Relaxed surfaces of Gd2O3 (R-3c)

Miller indices refer to the conventional cell with roughly a = 5.9 Å, c = 15.5 Å. A slab's termination, or an adsorbate's site, needn't be the most stable one. Unless it was free, the lattice is the bulk crystal's, which may come from another functional.

A (22-43) slab (32 Gd and 48 O atoms), relaxed in r2SCAN:
80
Lattice="10.2165 0 0 1.7028 10.5762 0 0 0 26.9558" pbc="T T F"
O 8.981 0.312 7.974
O 2.003 1.626 8.086
O 4.979 1.491 8.376
Gd 11.46 8.762 8.411
Gd 5.027 10.434 8.523
Gd 6.817 0.186 8.796
O 6.851 9.291 8.901
Gd 10.242 1.775 9.097
O 1.631 6.654 9.116
Gd 3.432 2.874 9.272
O 3.233 9.186 9.285
O 9.649 8.814 9.515
O 5.388 6.236 9.575
O 8.285 6.087 9.652
Gd 6.765 4.528 10.025
O 8.75 3.243 10.116
Gd 10.272 5.367 10.088
O 1.444 3.507 10.245
Gd 3.51 6.978 10.422
Gd 6.998 7.726 10.423
O 3.22 0.901 10.552
O 7.021 0.636 10.944
O 9.967 0.573 10.937
O 4.971 3.354 10.86
Gd 10.144 9.334 11.573
Gd 3.37 10.109 11.556
O 4.948 8.373 11.671
Gd 5.068 1.276 11.922
O 1.921 8.304 11.865
O 6.792 5.464 12.048
Gd 8.514 2.027 12.101
O 3.173 5.529 12.174
O 10.379 5.462 12.303
O 8.347 8.228 12.315
Gd 1.783 3.623 12.496
Gd 5.011 4.458 13.005
O 6.583 2.615 13.181
O 3.624 2.569 13.268
O 10.308 2.402 13.443
Gd 8.443 6.182 13.374
O 8.42 0.009 13.512
Gd 1.771 6.805 13.58
O 6.59 10.418 13.687
O 3.632 10.372 13.774
Gd 5.203 8.529 13.95
Gd 8.431 9.364 14.458
O 1.868 4.759 14.64
O 10.052 7.524 14.652
O 7.042 7.458 14.781
Gd 10.214 0.385 14.852
O 3.423 7.522 14.907
Gd 3.444 1.135 15.032
O 8.293 4.683 15.09
O 5.266 4.614 15.284
Gd 6.845 2.879 15.398
Gd 10.287 3.654 15.381
O 1.491 1.775 16.01
O 8.761 1.839 16.019
O 5.244 9.634 16.095
O 5.291 1.51 16.403
Gd 3.217 5.262 16.532
Gd 6.704 6.009 16.533
O 8.771 9.48 16.71
O 11.682 9.745 16.838
Gd 10.159 7.62 16.866
Gd 3.45 8.459 16.929
O 1.93 6.901 17.303
O 10.784 4.173 17.439
O 4.827 6.751 17.379
O 6.981 3.801 17.67
Gd 6.783 10.113 17.682
O 8.585 6.332 17.838
Gd 8.486 0.636 17.857
O 3.364 3.697 18.054
Gd 1.695 2.226 18.157
Gd 5.188 2.554 18.432
Gd 8.972 4.224 18.542
O 3.534 0.92 18.579
O 6.51 0.786 18.869
O 9.748 2.099 18.98

A (21-37) slab (32 Gd and 48 O atoms), relaxed in r2SCAN:
80
Lattice="10.3427 0 0 1.4311 10.2432 0 0 0 26.9811" pbc="T T F"
O 9.567 7.027 8.084
Gd 4.681 7.477 8.07
O 8.079 3.765 8.161
Gd 5.94 3.091 8.427
O 5.491 5.485 8.383
Gd 7.782 5.931 8.627
O 6.758 7.998 8.685
O 6.632 1.049 8.916
Gd 8.689 9.121 8.999
O 3.854 3.261 9.207
O 4.359 9.163 9.296
O 0.785 1.058 9.361
Gd 9.485 2.522 9.427
O 2.89 6.791 9.364
Gd 10.956 6.242 9.707
Gd 2.335 9.22 10.12
O 10.555 8.484 10.187
O 0.652 3.938 10.29
Gd 2.449 2.194 10.456
Gd 4.25 5.095 10.476
O 6.251 3.645 10.598
O 8.743 6.097 10.619
O 8.531 1.497 11.019
Gd 5.679 8.794 11.091
O 7.898 9.31 11.08
Gd 6.286 1.394 11.288
O 3.99 0.851 11.517
O 5.679 6.512 11.621
Gd 7.493 4.906 12.041
O 3.354 8.909 12.034
O 3.119 3.974 12.088
O 11.218 6.434 12.111
Gd 9.375 7.923 12.146
O 1.164 1.823 12.492
Gd 0.863 4.209 12.697
Gd 9.376 1.215 12.998
O 9.043 3.625 13.134
Gd 2.652 0.399 13.436
O 10.698 9.233 13.433
O 7.02 1.4 13.455
O 8.115 6.672 13.526
Gd 2.141 7.673 13.544
O 5.868 9.082 13.549
O 6.092 4.447 13.847
Gd 5.759 6.857 13.982
Gd 3.929 3.863 14.283
O 3.629 6.249 14.49
Gd 5.76 0.148 14.833
O 3.917 1.638 14.87
Gd 7.642 3.166 14.939
O 1.674 4.098 14.894
O 2.87 9.406 14.947
O 9.456 1.56 15.36
O 11.145 7.221 15.464
Gd 8.849 6.678 15.692
O 8.669 9.005 15.901
Gd 10.888 9.521 15.889
O 6.604 6.576 15.962
O 6.393 1.975 16.361
O 8.884 4.427 16.383
Gd 0.542 2.978 16.504
Gd 2.344 5.878 16.525
O 4.14 4.134 16.691
O 6.012 9.832 16.794
Gd 3.889 9.095 16.86
Gd 4.18 1.831 17.273
O 1.903 1.282 17.617
Gd 5.651 5.55 17.553
O 4.008 7.014 17.621
O 1.865 9.152 17.685
O 0.939 4.811 17.774
Gd 7.878 9.195 17.98
O 8.504 7.023 18.065
O 8.378 0.075 18.295
Gd 7.354 2.142 18.353
O 9.645 2.588 18.599
Gd 9.195 4.981 18.553
O 7.056 4.307 18.821
Gd 0.112 0.595 18.909
O 5.57 1.046 18.897

A (21-31) slab (24 Gd and 36 O atoms), relaxed in r2SCAN:
60
Lattice="6.1145 0 0 -2.4208 13.0651 0 0 0 28.3199" pbc="T T F"
O 2.445 4.076 8.438
O 5.358 2.243 8.966
Gd 1.393 5.932 9.015
O -0.764 6.313 9.093
Gd 4.499 4.193 9.189
O -1.526 13.061 9.494
Gd 1.341 2.317 9.667
O 1.294 11.128 9.924
Gd 4.91 0.241 10.184
O 0.733 4.47 10.506
O 2.387 7.246 10.481
Gd -0.759 11.426 10.634
O 3.157 1.609 11.039
Gd 2.328 9.594 11.128
Gd 4.692 6.988 11.22
O 3.936 4.775 11.268
O -1.488 9.297 11.45
O 0.075 1.682 11.614
O 3.186 11.676 11.774
Gd 1.88 5.329 12.229
Gd 4.545 2.907 12.489
O -0.147 11.989 12.729
Gd 1.807 1.168 12.91
O 0.166 6.682 12.865
O 1.413 9.587 13.126
O 2.348 3.455 13.346
O 3.273 6.851 13.327
Gd -0.848 9.994 13.718
Gd 2.008 11.89 13.687
O 3.996 1.046 13.916
O 5.386 3.754 14.405
Gd 4.954 5.975 14.633
Gd 1.695 7.872 14.602
O 0.92 1.346 14.974
O 3.689 11.015 14.993
O -0.565 8.278 15.194
Gd 1.462 3.632 15.41
O 0.682 11.183 15.455
O 0.995 5.877 15.591
Gd 4.838 1.894 15.831
Gd -1.032 12.537 16.091
O 3.777 6.189 16.546
O 3.193 3.118 16.706
O 2.336 8.568 16.869
O 5.448 0.025 17.052
Gd 2.27 10.877 17.1
Gd -1.479 8.271 17.192
O 0.112 3.191 17.281
Gd 1.608 6.439 17.686
O 2.537 0.33 17.813
O -1.539 10.619 17.839
Gd 4.474 4.559 18.137
O -0.446 6.737 18.396
Gd 1.928 2.483 18.653
O 2.374 4.805 18.826
Gd 4.885 0.607 19.132
O 1.613 11.552 19.227
Gd -0.544 11.933 19.304
O 4.025 2.557 19.354
O 0.824 0.724 19.881

A (21-31) slab (36 Gd and 54 O atoms), relaxed in r2SCAN:
90
Lattice="6.1145 0 0 -2.4208 13.0651 0 0 0 34.0662" pbc="T T F"
O 2.453 4.084 8.457
O 5.372 2.246 8.994
Gd 1.407 5.938 9.059
O -0.744 6.323 9.135
Gd 4.518 4.202 9.178
O 0.916 0.016 9.478
Gd 1.369 2.314 9.702
O 1.339 11.167 9.862
Gd 4.925 0.262 10.17
O 0.733 4.449 10.525
O 2.4 7.254 10.526
Gd -0.728 11.421 10.571
O 3.167 1.609 11.086
Gd 2.368 9.626 11.067
O 3.923 4.735 11.245
Gd 4.695 6.97 11.281
O -1.472 9.293 11.444
O 0.101 1.679 11.657
O 3.227 11.696 11.741
Gd 1.905 5.235 12.242
Gd 4.565 2.908 12.507
O -0.099 12.013 12.616
O 0.197 6.583 12.902
Gd 1.801 1.133 12.983
O 1.441 9.65 13.052
O 3.355 6.713 13.342
O 2.353 3.402 13.401
Gd 2.014 11.941 13.596
Gd -0.849 10.123 13.743
O 4.026 1.07 13.904
Gd 1.677 7.843 14.391
O -0.7 3.779 14.459
Gd -1.09 6.014 14.749
O 3.672 11.182 14.95
O 0.933 1.288 15.111
O -0.514 8.326 15.117
Gd 1.457 3.636 15.438
O 0.533 11.292 15.378
O 1.164 5.892 15.654
Gd 4.853 1.812 15.847
O 2.556 8.545 16.342
Gd -1.129 12.505 16.386
O 3.172 3.007 16.798
Gd 2.19 10.725 16.847
O 4.234 6.181 16.931
O 2.729 13.015 17.135
Gd -1.342 8.47 17.219
O 0.098 3.123 17.268
Gd 1.977 6.69 17.68
O -1.707 10.65 17.724
Gd 4.531 4.318 18.219
O 2.105 0.239 18.412
Gd 1.812 2.494 18.629
O 0.315 7.904 18.688
O 1.363 10.869 18.949
O 2.336 4.842 18.956
O 3.291 8.013 19.117
Gd 4.359 0.116 19.317
O 3.97 2.351 19.607
Gd -0.828 11.353 19.675
O -0.757 5.06 20.163
Gd 1.698 9.073 20.323
Gd -1.166 7.255 20.47
O 0.915 2.728 20.665
O 3.608 12.482 20.724
O -0.593 9.546 21.014
Gd 1.468 4.997 21.083
O 0.651 12.613 21.164
O 0.947 7.183 21.45
Gd 4.818 3.222 21.56
Gd 1.365 0.896 21.823
O 3.737 7.499 22.326
O 3.168 4.452 22.41
O 2.321 9.902 22.622
O 5.461 1.395 22.822
Gd 2.268 12.225 22.785
O 0.103 4.521 22.981
Gd -1.52 9.569 23
O 2.537 1.681 23.541
Gd 1.576 7.774 23.495
O -1.551 11.941 23.54
Gd 4.46 5.869 23.897
O -0.49 8.029 24.204
Gd 1.901 3.816 24.364
O 2.354 6.114 24.589
Gd 4.866 1.928 24.889
O 1.593 12.872 24.931
Gd 1.862 0.193 25.006
O 4.013 3.884 25.072
O 0.817 2.046 25.609

A (10-10) slab (28 Gd and 42 O atoms), relaxed in r2SCAN:
70
Lattice="5.8985 0 0 0 15.235 0 0 0 26.0318" pbc="T T F"
O 4.712 4.572 7.723
O 1.187 12.19 7.723
O 1.317 0.908 7.859
Gd 5.703 6.563 7.898
O 4.581 8.525 7.859
Gd 0.196 14.181 7.898
Gd 0.096 2.793 8.086
Gd 5.803 10.41 8.086
O 1.929 6.371 8.351
O 3.969 13.989 8.351
O 4.68 1.764 9.384
O 1.218 9.381 9.384
Gd 2.876 0.422 9.526
Gd 3.134 4.739 9.522
Gd 3.023 8.039 9.526
Gd 2.765 12.356 9.522
O 1.071 3.679 9.798
O 4.751 6.426 9.815
O 4.827 11.296 9.798
O 1.147 14.043 9.815
O 2.196 6.342 11.116
O 3.703 13.959 11.116
Gd 5.829 2.143 11.362
O 4.22 3.9 11.376
Gd 0.142 5.462 11.366
Gd 0.07 9.76 11.362
O 1.679 11.517 11.376
Gd 5.756 13.079 11.366
O 2.03 1.262 11.527
O 3.869 8.88 11.527
O 0.772 3.758 12.813
O 5.127 11.376 12.813
O 4.597 1.27 13.016
Gd 2.878 2.939 13.013
Gd 3.021 7.219 13.019
O 1.301 8.888 13.016
Gd 3.021 10.557 13.013
Gd 2.877 14.837 13.019
O 5.127 6.4 13.219
O 0.771 14.018 13.219
O 2.03 1.279 14.504
O 3.869 8.897 14.504
Gd 5.829 0.398 14.671
Gd 5.757 4.696 14.667
O 1.679 6.258 14.656
Gd 0.07 8.016 14.671
Gd 0.142 12.314 14.667
O 4.22 13.875 14.656
O 3.703 3.817 14.916
O 2.195 11.434 14.916
O 1.148 3.733 16.218
O 4.827 6.48 16.234
O 4.751 11.351 16.218
O 1.071 14.098 16.234
Gd 2.876 2.12 16.506
Gd 2.765 5.42 16.51
Gd 3.023 9.737 16.506
Gd 3.133 13.038 16.51
O 4.679 0.776 16.648
O 1.219 8.394 16.648
O 3.97 3.788 17.681
O 1.928 11.405 17.681
Gd 5.803 7.366 17.946
Gd 0.095 14.984 17.946
Gd 0.197 3.596 18.135
Gd 5.702 11.213 18.135
O 1.317 1.633 18.173
O 4.582 9.251 18.173
O 1.187 5.587 18.309
O 4.711 13.204 18.309

A (21-31) slab (24 Gd and 36 O atoms), relaxed in r2SCAN:
60
Lattice="6.1145 0 0 -2.4208 13.0651 0 0 0 27.0285" pbc="T T F"
O 0.999 9.559 7.726
Gd 1.764 11.72 8.227
O 4.084 7.615 8.302
O 3.816 0.677 8.539
Gd -0.936 9.575 8.736
Gd 2.013 7.912 8.953
O 3.563 11.134 9.303
O 5.363 3.926 9.357
Gd -0.944 6.074 9.607
O 0.787 1.423 9.768
O 1.421 5.908 9.935
O 0.456 11.216 9.931
Gd 4.716 1.807 10.093
Gd 1.377 3.504 10.056
O -0.067 8.222 10.188
Gd -1.187 12.623 10.793
O 2.794 8.573 10.891
O 3.152 2.963 11.424
Gd 2.192 10.74 11.423
O 4.324 6.187 11.632
O 2.681 12.999 11.571
O 0.271 3.288 11.959
Gd -1.274 8.559 12.039
Gd 2.051 6.662 12.184
O -1.727 10.725 12.224
O 2.086 0.271 12.824
Gd 4.559 4.207 12.806
Gd 1.809 2.463 13.329
O 0.411 7.755 13.337
O 1.307 10.829 13.455
O 2.388 4.899 13.575
Gd 4.307 0.2 13.701
O 3.285 7.973 13.693
O 4.03 2.392 14.206
Gd -0.863 11.521 14.224
O -0.691 5.003 14.805
Gd 1.645 9.066 14.846
Gd -1.144 7.169 14.991
O 3.425 12.44 15.071
O -0.628 9.542 15.398
O 1.015 2.729 15.459
Gd 1.504 4.989 15.607
O 0.544 12.765 15.606
O 0.901 7.155 16.139
Gd 4.884 3.106 16.236
O 3.763 7.506 16.842
Gd 1.401 0.856 16.938
Gd 2.319 12.224 16.973
O 3.24 4.512 17.099
O 2.275 9.82 17.095
O 5.329 1.24 17.262
Gd -1.475 9.654 17.423
O 0.133 4.595 17.726
O -1.667 11.802 17.673
Gd 1.683 7.816 18.077
Gd 4.632 6.153 18.294
O 2.299 1.986 18.492
O -0.388 8.114 18.728
Gd 1.932 4.008 18.804
O 2.697 6.17 19.304
